Relaxed point defects in SiC (P63mc)

Each is one defect in a periodic cell, named by the atoms that it adds and removes. Nearby atoms may have rearranged, and its site needn't be the most stable one. Unless it was free, the lattice is the bulk crystal's, which may come from another functional.

One interstitial Ag atom (AgC48Si48, charge +1), loosely relaxed in r2SCAN:
97
Lattice="0 0 10.0763 9.2329 5.3306 0 0 10.6612 0" pbc="T T T"
Si 0.002 5.319 0.015
Si 3.093 5.319 0.014
Si 6.167 5.332 0.015
Si 4.617 7.988 0.014
Si 6.161 10.663 0.015
Si 7.711 13.318 0.016
C 1.548 2.7 1.854
C 3.097 5.313 1.902
C 6.168 5.34 1.903
C 1.547 7.896 1.859
C 4.609 7.984 1.902
C 7.622 8.036 1.859
C 3.121 10.635 1.854
C 9.23 10.644 1.903
C 6.159 10.668 1.903
C 7.716 13.314 1.903
C 4.707 13.367 1.859
C 9.203 15.964 1.855
Si 9.104 7.178 2.427
Si 1.544 9.608 2.431
Si 3.223 12.509 2.425
Si 1.546 4.447 2.526
Si 4.642 4.457 2.535
Si 3.094 7.074 2.535
Si 6.134 7.107 2.534
Si 4.633 9.759 2.526
Si 7.683 9.787 2.534
Si 6.19 12.435 2.535
Si 9.23 12.404 2.534
Si 7.689 15.088 2.526
Ag 1.548 11.549 3.607
C 4.639 4.449 4.425
C 1.548 4.467 4.426
C 0.004 7.082 4.425
C 3.09 7.082 4.425
C 6.146 7.107 4.425
C 4.652 9.75 4.425
C 7.689 9.779 4.425
C 6.182 12.436 4.426
C 7.674 15.08 4.426
C 9.12 7.167 4.502
C 1.544 9.629 4.497
C 3.207 12.499 4.502
Si 1.55 2.77 5.145
Si 3.103 5.323 5.054
Si 6.157 5.339 5.054
Si 1.547 7.911 5.082
Si 4.616 7.976 5.054
Si 7.635 8.028 5.083
Si 3.184 10.599 5.143
Si 6.171 10.668 5.053
Si 9.227 10.654 5.053
Si 7.712 13.306 5.054
Si 4.694 13.36 5.083
Si 9.143 15.93 5.143
C 0.004 5.32 6.937
C 3.092 5.319 6.937
C 6.166 5.331 6.938
C 4.619 7.987 6.938
C 6.163 10.661 6.937
C 7.71 13.318 6.938
C 1.548 2.671 6.985
C 1.548 7.961 6.959
C 7.68 8.003 6.959
C 3.097 10.648 6.984
C 4.65 13.334 6.96
C 9.231 15.979 6.984
Si 3.109 3.556 7.583
Si 1.55 6.187 7.577
Si 4.627 6.212 7.573
Si 7.687 6.227 7.582
Si 0.014 8.856 7.582
Si 3.084 8.855 7.582
Si 6.144 8.89 7.576
Si 9.222 8.887 7.582
Si 1.548 11.543 7.58
Si 7.704 11.543 7.573
Si 4.644 11.557 7.582
Si 6.187 14.221 7.577
C 3.104 3.549 9.465
C 1.549 6.185 9.461
C 4.628 6.214 9.467
C 7.695 6.226 9.464
C 0.016 8.864 9.464
C 3.082 8.864 9.464
C 6.141 8.893 9.46
C 9.228 8.88 9.464
C 1.548 11.544 9.462
C 7.703 11.544 9.467
C 4.635 11.556 9.463
C 6.19 14.223 9.46
Si 1.548 2.669 10.058
Si 1.548 7.956 10.056
Si 7.674 8.008 10.056
Si 0 10.649 10.058
Si 3.095 10.649 10.057
Si 4.655 13.337 10.056

One interstitial Ag atom (AgC48Si48, charge +3), loosely relaxed in r2SCAN:
97
Lattice="0 0 10.0763 9.2329 5.3306 0 0 10.6612 0" pbc="T T T"
Si 4.628 2.683 0.002
Si 3.082 5.346 0.002
Si 0 5.354 0.011
Si 4.627 8 0.009
Si 6.162 10.672 0.002
C 8.755 5.066 1.525
Ag 1.18 0.692 1.747
C 4.657 2.699 1.894
C 1.585 2.79 1.902
C 3.09 5.337 1.891
C 0.005 5.35 1.906
C 6.098 5.37 1.89
C 1.557 7.933 1.886
C 4.623 8.007 1.905
C 7.637 8.062 1.885
C 3.199 10.656 1.901
C 6.156 10.683 1.89
C 7.687 13.274 1.891
Si 4.601 4.46 2.546
Si 3.131 7.069 2.542
Si 7.68 9.854 2.544
Si 6.154 12.431 2.546
Si 3.203 1.86 2.615
Si 7.522 4.353 2.572
Si 1.559 4.542 2.566
Si 6.144 7.122 2.555
Si 4.704 9.757 2.566
Si 9.229 12.439 2.556
Si 9.144 7.574 2.73
Si 1.89 9.481 2.731
C 1.549 4.473 4.439
C 4.619 4.454 4.427
C 7.689 4.452 4.417
C 0.008 7.124 4.437
C 3.094 7.115 4.427
C 6.164 7.124 4.436
C 4.638 9.782 4.439
C 7.699 9.801 4.43
C 6.157 12.452 4.427
C 3.092 1.796 4.462
C 9.226 7.169 4.49
C 1.58 9.753 4.49
Si 9.229 5.339 5.023
Si 1.566 2.711 5.092
Si 4.64 2.69 5.079
Si 3.094 5.345 5.071
Si 6.147 5.348 5.056
Si 0.005 5.352 5.07
Si 1.554 7.959 5.098
Si 4.627 8.005 5.069
Si 7.66 8.044 5.098
Si 3.121 10.679 5.092
Si 6.165 10.685 5.071
Si 7.695 13.33 5.056
C 4.628 2.682 6.949
C 0.003 5.346 6.945
C 3.083 5.342 6.945
C 6.147 5.34 6.926
C 9.231 5.341 6.915
C 1.555 7.988 6.948
C 4.621 8.007 6.944
C 7.686 8.031 6.949
C 6.159 10.676 6.945
C 7.689 13.331 6.925
C 1.547 2.688 6.955
C 3.091 10.673 6.956
Si 1.549 0.905 7.533
Si 7.665 6.251 7.511
Si 0.003 8.86 7.511
Si 3.098 3.573 7.568
Si 6.165 3.57 7.567
Si 1.546 6.217 7.578
Si 4.616 6.233 7.569
Si 3.088 8.887 7.565
Si 6.146 8.907 7.578
Si 9.231 8.909 7.566
Si 4.634 11.572 7.569
Si 7.697 11.559 7.57
C 1.527 0.892 9.438
C 7.626 6.269 9.392
C 0 8.816 9.392
C 3.099 3.574 9.458
C 6.166 3.57 9.464
C 1.543 6.221 9.468
C 4.606 6.234 9.46
C 3.088 8.882 9.459
C 6.15 8.902 9.468
C 9.227 8.911 9.46
C 7.693 11.549 9.461
C 4.636 11.573 9.458
Si 9.108 5.269 9.806
Si 1.545 2.741 10.02
Si 3.138 10.644 10.019
Si 6.128 5.345 10.07
Si 1.553 7.993 10.059
Si 7.69 8.026 10.059
Si 7.684 13.312 10.071

One interstitial Ag atom (AgC48Si48, charge +2, atomic moments summing to 0.6 μB), loosely relaxed in r2SCAN:
97
Lattice="0 0 10.0763 9.2329 5.3306 0 0 10.6612 0" pbc="T T T"
Si 4.629 2.684 0.002
Si 6.13 5.342 0.006
Si 3.081 5.353 0.01
Si 4.626 7.997 0.014
Si 6.166 10.669 0.009
Si 9.23 10.686 0.013
Si 7.682 13.315 0.006
Ag 1.311 0.769 1.651
C 8.857 5.122 1.667
C 4.663 2.704 1.893
C 1.587 2.839 1.905
C 3.087 5.35 1.897
C -0.001 5.357 1.905
C 6.103 5.352 1.899
C 1.552 7.934 1.886
C 4.629 7.999 1.905
C 7.637 8.055 1.885
C 3.243 10.634 1.905
C 6.166 10.675 1.896
C 7.676 13.286 1.898
Si 4.601 4.469 2.54
Si 3.121 7.085 2.539
Si 6.142 7.107 2.545
Si 7.687 9.837 2.539
Si 6.16 12.428 2.54
Si 9.215 12.444 2.546
Si 3.217 1.869 2.618
Si 7.546 4.367 2.567
Si 1.551 4.55 2.562
Si 4.706 9.747 2.562
Si 9.133 7.465 2.693
Si 1.788 9.524 2.693
C 7.677 4.443 4.428
C 1.544 4.475 4.44
C 4.612 4.454 4.428
C 0.002 7.123 4.432
C 3.089 7.117 4.428
C 6.16 7.118 4.432
C 4.637 9.778 4.44
C 7.698 9.794 4.428
C 6.153 12.446 4.427
C 3.091 1.796 4.462
C 9.221 7.153 4.48
C 1.563 9.756 4.48
Si 9.218 5.333 5.029
Si 1.556 2.706 5.077
Si 4.638 2.689 5.076
Si 3.087 5.346 5.068
Si 6.146 5.342 5.057
Si 0.001 5.351 5.065
Si 1.547 7.966 5.089
Si 4.625 8.004 5.065
Si 7.663 8.034 5.089
Si 3.112 10.672 5.078
Si 6.164 10.678 5.067
Si 7.689 13.329 5.057
C 1.543 2.687 6.948
C 4.627 2.683 6.946
C -0.001 5.345 6.942
C 3.082 5.344 6.944
C 6.143 5.34 6.929
C 9.225 5.337 6.917
C 1.548 7.989 6.945
C 4.62 8.005 6.942
C 7.683 8.024 6.945
C 3.088 10.67 6.948
C 6.159 10.674 6.943
C 7.687 13.327 6.929
Si 1.54 0.9 7.53
Si 7.668 6.243 7.527
Si 9.231 14.196 7.526
Si 3.094 3.573 7.563
Si 6.165 3.57 7.57
Si 1.542 6.217 7.577
Si 4.616 6.232 7.573
Si 3.084 8.884 7.562
Si 6.147 8.904 7.577
Si 9.226 8.906 7.562
Si 4.632 11.571 7.563
Si 7.695 11.558 7.573
C 1.534 0.897 9.42
C 7.636 6.255 9.404
C 9.226 14.161 9.404
C 3.103 3.582 9.453
C 6.163 3.569 9.465
C 1.541 6.223 9.467
C 4.609 6.233 9.464
C 3.087 8.876 9.456
C 6.15 8.9 9.467
C 9.22 8.913 9.456
C 4.644 11.573 9.452
C 7.693 11.552 9.464
Si 9.097 5.262 9.895
Si 1.546 2.761 10.015
Si 3.154 10.637 10.015
Si 1.543 7.996 10.063
Si 7.686 8.015 10.063

B in place of one Si atom (BC48Si47, charge +1), loosely relaxed in r2SCAN:
96
Lattice="0 0 10.0763 9.2329 5.3306 0 0 10.6612 0" pbc="T T T"
Si 4.614 2.665 0.001
Si 3.072 5.335 0.001
Si 1.544 8.003 0
Si 4.619 7.992 0.001
Si 6.162 10.667 0
Si 7.688 13.335 0.001
C 1.411 2.595 1.925
C 4.591 2.663 1.887
C 3.058 5.317 1.887
C 6.145 5.328 1.886
C 9.23 5.47 1.932
C 7.816 7.925 1.934
C 1.532 8.021 1.885
C 4.637 7.991 1.888
C 6.173 10.648 1.886
C 3.084 10.66 1.883
C 9.231 10.671 1.882
C 7.697 13.351 1.887
B 9.23 7.109 2.185
Si 3.037 1.766 2.508
Si 1.505 4.416 2.507
Si 4.605 4.441 2.517
Si 7.697 4.485 2.513
Si 3.075 7.11 2.517
Si 6.191 7.095 2.512
Si 7.723 9.748 2.509
Si 1.531 9.814 2.511
Si 4.623 9.769 2.516
Si 6.152 12.442 2.516
Si 9.229 12.45 2.516
C 3.08 1.78 4.41
C 1.538 4.45 4.409
C 4.614 4.446 4.411
C 7.691 4.444 4.414
C 3.075 7.111 4.411
C 6.15 7.111 4.413
C 1.538 9.774 4.412
C 4.615 9.776 4.412
C 7.691 9.78 4.41
C 6.154 12.442 4.41
C 9.231 12.442 4.41
C 9.231 7.113 4.571
Si 1.567 2.687 5.014
Si 4.621 2.672 5.033
Si 0 5.338 5.032
Si 3.081 5.337 5.033
Si 6.153 5.334 5.035
Si 1.538 7.997 5.033
Si 4.612 8.002 5.033
Si 7.666 8.017 5.016
Si 0 10.638 5.018
Si 3.08 10.665 5.032
Si 6.152 10.669 5.033
Si 7.694 13.328 5.033
C 0.001 0.008 6.936
C 1.535 2.667 6.933
C 4.616 2.669 6.924
C 0.001 5.337 6.923
C 3.077 5.334 6.924
C 6.152 5.333 6.925
C 1.539 8.001 6.924
C 4.617 7.999 6.925
C 7.7 7.997 6.934
C 3.081 10.664 6.923
C 6.157 10.664 6.924
C 7.694 13.331 6.925
Si 0.003 3.567 7.547
Si 7.691 6.22 7.549
Si 1.548 11.55 7.547
Si 3.087 3.562 7.555
Si 6.157 3.556 7.557
Si 1.542 6.226 7.554
Si 4.616 6.224 7.557
Si 0.003 8.883 7.555
Si 3.08 8.887 7.555
Si 6.152 8.893 7.555
Si 4.622 11.554 7.554
Si 7.695 11.556 7.554
C 1.539 6.227 9.448
C 4.613 6.22 9.45
C 3.084 8.887 9.45
C 4.622 11.551 9.449
C 7.697 11.558 9.449
C 0.001 3.559 9.452
C 3.068 3.552 9.462
C 6.151 3.557 9.45
C 7.69 6.22 9.455
C 0 8.898 9.464
C 6.167 8.881 9.464
C 1.543 11.551 9.452
Si 0.002 0.02 10.074
Si 1.527 2.661 10.074
Si 0 5.345 10.071
Si 6.145 5.329 10.075
Si 7.711 7.991 10.075
Si 3.09 10.659 10.071

B in place of one Si atom (BC92Si91, charge -1), relaxed in r2SCAN:
184
Lattice="1.5388 7.9959 10.0763 10.7717 7.9959 0 -9.2329 10.6612 0" pbc="T T T"
Si -1.515 2.654 0.045
Si 1.516 2.654 0.045
Si -3.074 5.325 0.003
Si 0 5.326 0.002
Si 3.074 5.324 0.003
Si 4.618 7.994 -0.001
Si 7.7 7.999 0.004
Si -6.162 10.665 0.003
Si 6.164 10.662 0.004
Si -4.624 13.327 0.002
Si 0.004 15.999 0.003
Si 3.071 15.999 0.003
Si 1.538 18.685 0.045
C 1.442 2.611 1.927
C 0 5.333 1.885
C 3.066 5.318 1.889
C -4.615 7.993 1.887
C -1.538 7.996 1.886
C 1.539 7.996 1.887
C 4.615 7.993 1.887
C 7.692 7.996 1.887
C 9.331 10.606 1.929
C -6.154 10.661 1.886
C -3.078 10.662 1.887
C 0 10.663 1.887
C 3.082 10.661 1.888
C 6.173 10.658 1.889
C -4.634 13.324 1.889
C -1.541 13.331 1.887
C 1.538 13.33 1.888
C 4.616 13.329 1.888
C 7.706 13.313 1.889
C -3.08 15.991 1.887
C 0.006 16.011 1.89
C 3.071 16.01 1.89
C 1.538 18.772 1.928
Si -1.512 4.399 2.516
Si 1.513 4.399 2.516
Si -3.074 7.098 2.517
Si 0 7.101 2.516
Si 3.074 7.098 2.517
Si 6.16 7.11 2.517
Si -4.622 9.775 2.516
Si -1.54 9.772 2.517
Si 1.54 9.772 2.519
Si 4.628 9.772 2.519
Si 7.746 9.774 2.517
B 10.77 9.775 2.516
Si -6.207 12.439 2.515
Si -3.089 12.441 2.517
Si -0.001 12.441 2.518
Si 3.078 12.44 2.519
Si 6.163 12.435 2.517
Si -4.624 15.1 2.514
Si -1.534 15.114 2.517
Si 1.539 15.114 2.517
Si 4.61 15.112 2.517
Si 0.026 17.815 2.516
Si 3.052 17.815 2.516
C 1.537 20.436 4.297
C 1.535 4.445 4.412
C 0.001 7.109 4.412
C 3.074 7.108 4.412
C -4.616 9.773 4.413
C -1.538 9.775 4.413
C 1.539 9.774 4.413
C 4.615 9.772 4.413
C 7.693 9.771 4.413
C -6.156 12.437 4.412
C -3.079 12.439 4.412
C -0.001 12.44 4.413
C 3.078 12.439 4.414
C 6.156 12.437 4.413
C 9.235 12.441 4.412
C -4.621 15.102 4.411
C -1.541 15.106 4.412
C 1.538 15.108 4.413
C 4.616 15.104 4.413
C 7.696 15.104 4.412
C -3.08 17.768 4.413
C -0.004 17.772 4.413
C 3.079 17.771 4.412
Si 0 5.327 5.035
Si -1.537 7.996 5.037
Si 1.538 7.997 5.04
Si 4.614 7.995 5.037
Si 9.259 10.647 4.996
Si -3.079 10.663 5.038
Si 0 10.663 5.04
Si 3.078 10.661 5.04
Si 6.16 10.658 5.035
Si -4.625 13.324 5.033
Si -1.542 13.328 5.036
Si 1.539 13.331 5.037
Si 4.619 13.327 5.037
Si 7.701 13.323 5.033
Si -6.165 15.989 5.034
Si -3.083 15.992 5.035
Si -0.002 16.002 5.032
Si 3.078 16.002 5.032
Si 6.157 15.992 5.035
Si -1.537 18.661 5.032
Si 1.538 18.691 4.994
Si 4.612 18.661 5.032
Si 3.048 21.309 4.995
C 1.538 7.999 6.927
C -3.076 10.662 6.929
C 0.002 10.663 6.926
C 3.077 10.662 6.926
C 6.154 10.661 6.926
C -4.62 13.327 6.924
C -1.538 13.327 6.927
C 1.539 13.33 6.925
C 4.616 13.326 6.927
C 7.695 13.326 6.923
C 10.772 13.329 6.928
C -6.159 15.993 6.926
C -3.079 15.991 6.925
C 0 15.996 6.923
C 3.078 15.996 6.923
C 6.156 15.991 6.925
C 9.233 15.992 6.926
C -4.617 18.656 6.926
C -1.538 18.658 6.925
C 1.539 18.666 6.908
C 4.616 18.659 6.926
C 0.005 21.321 6.909
C 3.071 21.321 6.908
Si 7.699 11.546 7.548
Si 1.539 16.89 7.547
Si 0.004 19.551 7.548
Si 3.073 19.551 7.548
Si 1.538 22.209 7.549
Si 4.607 22.21 7.549
Si 0.001 8.887 7.565
Si 3.076 8.886 7.563
Si -1.533 11.548 7.566
Si 4.613 11.546 7.565
Si 1.539 11.551 7.563
Si -3.08 14.213 7.556
Si 0 14.219 7.556
Si 3.079 14.219 7.557
Si 6.157 14.213 7.556
Si 9.233 14.215 7.558
Si -7.696 16.887 7.566
Si -4.62 16.879 7.557
Si -1.54 16.882 7.555
Si 4.617 16.883 7.555
Si 7.695 16.88 7.559
Si -3.078 19.545 7.557
Si 6.155 19.546 7.557
C 0 14.216 9.45
C 1.539 16.884 9.447
C 0 19.547 9.448
C 3.077 19.547 9.449
C -1.54 22.209 9.448
C 1.539 22.215 9.45
C 4.614 22.213 9.449
C 3.076 8.886 9.451
C -1.526 11.544 9.463
C 4.605 11.544 9.462
C 1.539 11.551 9.45
C -3.077 14.213 9.451
C 3.078 14.216 9.45
C 6.154 14.213 9.451
C 9.233 14.217 9.452
C -4.619 16.881 9.451
C -1.541 16.88 9.45
C 4.617 16.881 9.451
C 7.695 16.881 9.452
C 10.772 16.883 9.451
C -3.079 19.546 9.451
C 6.158 19.545 9.453
C 3.077 24.892 9.464
Si 7.695 13.326 10.074
Si -3.08 15.991 10.075
Si 0 15.992 10.073
Si 3.077 15.992 10.074
Si -1.541 18.659 10.073
Si 1.538 18.659 10.072
Si 4.617 18.659 10.075
Si 0 21.325 10.072
Si 3.077 21.326 10.074
Si 6.154 21.323 10.075

One interstitial H atom (C48HSi48, charge +1), loosely relaxed in r2SCAN:
97
Lattice="0 0 10.0763 9.2329 5.3306 0 0 10.6612 0" pbc="T T T"
Si 4.614 2.667 0
Si 0.001 5.337 -0.001
Si 4.621 7.998 0
H 9.201 14.924 1.429
C 1.536 2.649 1.881
C 4.616 2.664 1.889
C 0 5.332 1.887
C 3.071 5.325 1.887
C 6.139 5.336 1.889
C 1.541 8.004 1.894
C 4.616 7.995 1.889
C 7.695 7.981 1.881
C 0.003 10.613 1.88
C 3.094 10.666 1.888
C 6.161 10.656 1.886
C 7.691 13.335 1.895
Si 1.533 4.442 2.521
Si 4.6 4.437 2.524
Si 3.08 7.099 2.523
Si 6.145 7.109 2.524
Si 9.229 7.136 2.52
Si 4.63 9.768 2.524
Si 7.698 9.773 2.522
Si 3.084 12.438 2.524
Si 6.15 12.429 2.523
Si 9.232 12.433 2.533
Si 7.603 4.427 2.578
Si 1.623 9.758 2.573
C 1.536 4.439 4.412
C 4.613 4.44 4.416
C 7.685 4.441 4.436
C 0 7.108 4.421
C 3.077 7.105 4.415
C 6.152 7.106 4.415
C 9.232 7.092 4.398
C 1.547 9.771 4.434
C 4.619 9.771 4.415
C 7.696 9.77 4.412
C 3.079 12.436 4.414
C 6.155 12.435 4.415
Si 1.544 2.665 5.033
Si 0.001 5.328 5.042
Si 3.075 5.329 5.042
Si 1.543 7.986 5.049
Si 4.615 7.995 5.043
Si 7.689 7.996 5.033
Si 0.001 10.657 5.044
Si 3.092 10.665 5.05
Si 6.158 10.659 5.042
Si 4.618 13.325 5.042
Si 7.691 13.316 5.049
Si 6.14 5.335 5.051
C 0 0.002 6.928
C 1.537 2.666 6.918
C 4.617 2.666 6.928
C 0.001 5.333 6.928
C 3.076 5.331 6.928
C 6.151 5.332 6.93
C 1.541 7.997 6.931
C 4.617 7.997 6.928
C 7.697 7.997 6.919
C 3.083 10.662 6.929
C 6.158 10.663 6.928
C 7.693 13.328 6.932
Si 1.55 0.895 7.541
Si 7.687 6.226 7.542
Si 0.002 8.88 7.55
Si 0.002 3.558 7.551
Si 3.079 3.556 7.553
Si 6.153 3.555 7.558
Si 1.54 6.22 7.558
Si 4.614 6.222 7.559
Si 3.083 8.886 7.557
Si 6.157 8.887 7.553
Si 4.622 11.552 7.559
Si 7.696 11.55 7.559
C 1.555 0.903 9.44
C 0.002 3.56 9.449
C 3.079 3.559 9.45
C 7.683 6.234 9.441
C 6.158 8.89 9.45
C 6.153 3.558 9.453
C 1.541 6.226 9.454
C 4.617 6.223 9.454
C 0.002 8.899 9.454
C 3.084 8.889 9.453
C 4.62 11.554 9.454
C 7.697 11.556 9.455
Si 0.003 0.048 9.961
Si 1.542 2.678 10.066
Si 3.078 5.333 10.075
Si 6.148 5.33 10.073
Si 1.552 7.999 10.071
Si 7.693 8.009 10.066
Si 3.088 10.661 10.072
Si 6.157 10.664 10.075
Si 7.682 13.329 10.071

One interstitial H atom (C92HSi92, charge -1), relaxed in r2SCAN:
185
Lattice="1.5388 7.9959 10.0763 10.7717 7.9959 0 -9.2329 10.6612 0" pbc="T T T"
Si 1.539 2.665 0.001
Si 0.001 5.329 0.001
Si 3.077 5.328 0.001
Si -4.616 7.998 0
Si -1.537 7.996 0.002
Si 1.538 7.994 0.003
Si 4.614 7.995 0.001
Si 7.694 7.995 0.001
Si -6.155 10.661 0.001
Si -3.077 10.663 0.004
Si 6.153 10.662 -0.001
Si -1.538 13.327 0.002
Si 4.617 13.326 0.001
Si 0.001 15.991 0.003
Si 1.539 18.655 0
C 1.539 2.664 1.883
C 0.001 5.329 1.888
C 3.077 5.328 1.888
C -4.617 7.997 1.888
C -1.539 7.995 1.89
C 1.539 7.993 1.891
C 4.617 7.994 1.89
C 7.695 7.996 1.889
C -6.155 10.66 1.883
C -3.079 10.66 1.891
C 0.001 10.661 1.885
C 3.077 10.66 1.885
C 6.153 10.661 1.888
C 9.226 10.664 1.875
C -4.609 13.33 1.874
C -1.537 13.328 1.89
C 1.54 13.323 1.884
C 4.617 13.324 1.889
C 7.692 13.327 1.886
C -3.075 15.993 1.886
C 0.001 15.994 1.89
C 3.079 15.984 1.876
C 1.539 18.656 1.883
Si -1.54 4.442 2.517
Si 1.539 4.435 2.533
Si -3.079 7.109 2.52
Si 0 7.105 2.521
Si 3.077 7.104 2.522
Si 6.158 7.108 2.521
Si -4.621 9.776 2.534
Si -1.539 9.774 2.519
Si 1.538 9.772 2.518
Si 4.614 9.772 2.518
Si 7.694 9.773 2.519
Si 10.764 9.776 2.512
Si -6.147 12.442 2.513
Si -3.076 12.439 2.519
Si 0.002 12.437 2.518
Si 3.077 12.436 2.518
Si 6.154 12.437 2.52
Si -4.614 15.102 2.517
Si -1.536 15.105 2.521
Si 1.54 15.101 2.516
Si 4.616 15.102 2.518
Si 0.006 17.771 2.534
Si 3.078 17.759 2.513
C 1.539 4.422 4.42
C 0.001 7.104 4.414
C 3.078 7.103 4.415
C -4.634 9.782 4.421
C -1.541 9.773 4.414
C 1.538 9.773 4.414
C 4.613 9.772 4.413
C 7.687 9.773 4.412
C -3.071 12.438 4.412
C 0.001 12.436 4.414
C 3.078 12.437 4.415
C 6.156 12.436 4.414
C 9.229 12.443 4.411
C -6.119 12.459 4.38
C -4.613 15.107 4.411
C -1.537 15.106 4.415
C 1.536 15.097 4.412
C 4.619 15.097 4.413
C 7.691 15.106 4.414
C 3.077 17.725 4.381
C -3.075 17.771 4.414
C 0.016 17.778 4.422
C 1.5 20.455 4.379
Si 0.008 5.319 5.036
Si -1.539 7.995 5.036
Si 1.539 7.994 5.036
Si 4.617 7.993 5.036
Si -3.092 10.659 5.035
Si -0.003 10.661 5.037
Si 3.076 10.661 5.037
Si 6.154 10.659 5.036
Si 9.229 10.663 5.03
Si -4.612 13.328 5.03
Si -1.538 13.327 5.035
Si 1.537 13.327 5.036
Si 4.619 13.326 5.036
Si 7.695 13.33 5.036
Si -6.164 15.979 5.036
Si -3.078 15.994 5.036
Si 0.005 16.004 5.036
Si 3.077 15.986 5.031
Si 6.15 16.005 5.036
Si -1.525 18.655 5.036
Si 1.603 18.694 5.067
Si 4.552 18.692 5.067
Si 3.076 21.249 5.066
H 3.076 19.543 5.685
C 1.539 7.998 6.925
C -3.07 10.66 6.926
C 0.003 10.662 6.926
C 3.079 10.661 6.926
C 6.156 10.661 6.925
C -4.618 13.325 6.924
C -1.54 13.324 6.925
C 1.538 13.326 6.926
C 4.617 13.325 6.925
C 7.697 13.326 6.924
C 10.769 13.333 6.926
C -6.151 15.998 6.926
C -3.08 15.991 6.925
C -0.005 15.984 6.927
C 3.078 15.992 6.926
C 6.16 15.983 6.927
C 9.234 15.993 6.925
C -4.618 18.659 6.924
C -1.548 18.657 6.926
C 0.003 21.32 6.925
C 1.496 18.632 6.96
C 4.659 18.631 6.96
C 3.077 21.37 6.959
Si 3.077 19.544 7.472
Si 0 8.885 7.556
Si 3.078 8.884 7.557
Si -1.539 11.549 7.553
Si 7.7 11.548 7.553
Si 1.54 11.551 7.556
Si 4.618 11.55 7.556
Si -3.082 14.213 7.554
Si -0.004 14.214 7.554
Si 3.078 14.218 7.555
Si 6.159 14.212 7.554
Si 9.235 14.217 7.555
Si -7.694 16.88 7.555
Si -4.617 16.882 7.555
Si -1.54 16.879 7.556
Si 1.53 16.875 7.564
Si 4.625 16.875 7.563
Si 7.694 16.88 7.556
Si -3.079 19.544 7.555
Si -0.008 19.539 7.564
Si 6.162 19.539 7.563
Si 1.54 22.22 7.564
Si 4.615 22.218 7.562
C 3.077 8.884 9.45
C 1.538 11.549 9.449
C 4.617 11.549 9.449
C -1.541 11.55 9.447
C -4.616 16.881 9.449
C 10.771 16.88 9.45
C -3.078 19.545 9.449
C 3.077 19.545 9.428
C -1.537 22.212 9.447
C -3.077 14.216 9.451
C 0.001 14.214 9.451
C 3.078 14.213 9.451
C 6.155 14.213 9.451
C 9.234 14.216 9.451
C -1.537 16.881 9.452
C 1.54 16.875 9.458
C 4.615 16.874 9.458
C 7.693 16.879 9.453
C -0.005 19.548 9.459
C 6.159 19.548 9.457
C 1.535 22.213 9.459
C 4.622 22.21 9.454
C 3.078 24.875 9.45
Si -0.004 10.663 10.071
Si -1.539 13.327 10.074
Si 7.695 13.326 10.074
Si 1.548 18.662 10.064
Si 4.606 18.662 10.063
Si -3.074 21.323 10.07
Si 3.078 21.31 10.063
Si 4.617 23.981 10.072

B in place of one C atom (BC47Si48, charge +1, atomic moments summing to 1.2 μB), relaxed in r2SCAN:
96
Lattice="0 0 10.0763 9.2329 5.3306 0 0 10.6612 0" pbc="T T T"
Si 4.618 2.667 0
Si 6.156 5.328 0.005
Si 7.691 13.328 0.005
C 1.551 2.685 1.879
C 4.613 2.664 1.888
C 3.071 5.332 1.883
C 6.122 5.33 1.892
B 9.195 5.313 1.892
C 1.539 7.972 1.88
C 4.612 7.995 1.885
C 7.673 8.01 1.879
C 3.096 10.663 1.879
C 6.15 10.654 1.883
C 9.23 10.658 1.886
C 7.675 13.296 1.893
Si 3.08 1.78 2.519
Si 0.005 1.857 2.526
Si 4.603 4.438 2.526
Si 1.539 4.458 2.52
Si 3.089 7.098 2.524
Si 6.15 7.101 2.525
Si 1.608 9.735 2.529
Si 4.628 9.765 2.52
Si 7.691 9.788 2.524
Si 6.144 12.427 2.526
Si 9.224 12.435 2.526
Si 7.637 15.067 2.568
C 3.077 1.777 4.411
C 1.535 4.445 4.409
C 4.607 4.441 4.417
C 3.074 7.106 4.413
C 6.15 7.102 4.417
C 9.231 7.113 4.419
C 1.542 9.768 4.421
C 4.617 9.769 4.41
C 7.691 9.771 4.412
C 6.149 12.431 4.417
C 9.225 12.437 4.417
C 7.667 4.426 4.455
Si 1.545 2.671 5.035
Si 4.615 2.665 5.042
Si 3.073 5.33 5.043
Si 9.221 5.325 5.031
Si 1.532 7.987 5.04
Si 4.613 7.993 5.04
Si 7.683 7.996 5.038
Si 3.085 10.664 5.035
Si 6.152 10.658 5.043
Si 9.229 10.66 5.04
Si 6.14 5.327 5.055
Si 7.683 13.316 5.056
C 0.004 0.002 6.923
C 1.541 2.671 6.917
C 4.617 2.666 6.926
C -0.001 5.33 6.925
C 3.076 5.333 6.926
C 6.149 5.331 6.938
C 1.539 7.997 6.926
C 4.616 7.996 6.925
C 7.696 7.996 6.924
C 3.084 10.66 6.917
C 6.157 10.659 6.926
C 7.692 13.32 6.939
Si 1.554 0.897 7.534
Si 7.693 6.221 7.544
Si 0 8.882 7.545
Si 0.004 3.556 7.551
Si 3.082 3.558 7.555
Si 6.154 3.553 7.563
Si 1.538 6.217 7.555
Si 4.613 6.222 7.561
Si 3.081 8.886 7.552
Si 6.153 8.885 7.554
Si 7.695 11.545 7.562
Si 4.622 11.552 7.555
C 1.569 0.906 9.42
C 0.004 3.557 9.447
C 3.086 3.561 9.447
C 1.541 6.218 9.447
C 7.69 6.227 9.446
C 0.004 8.877 9.448
C 3.082 8.886 9.447
C 6.155 8.887 9.446
C 4.626 11.553 9.447
C 6.158 3.555 9.456
C 4.619 6.222 9.453
C 7.698 11.55 9.454
Si 0.037 0.022 9.996
Si 1.548 2.678 10.063
Si 0.002 5.334 10.074
Si 3.081 5.334 10.073
Si 1.548 7.993 10.066
Si 4.62 7.996 10.073
Si 7.696 8.006 10.065
Si 3.092 10.663 10.063
Si 6.159 10.663 10.073
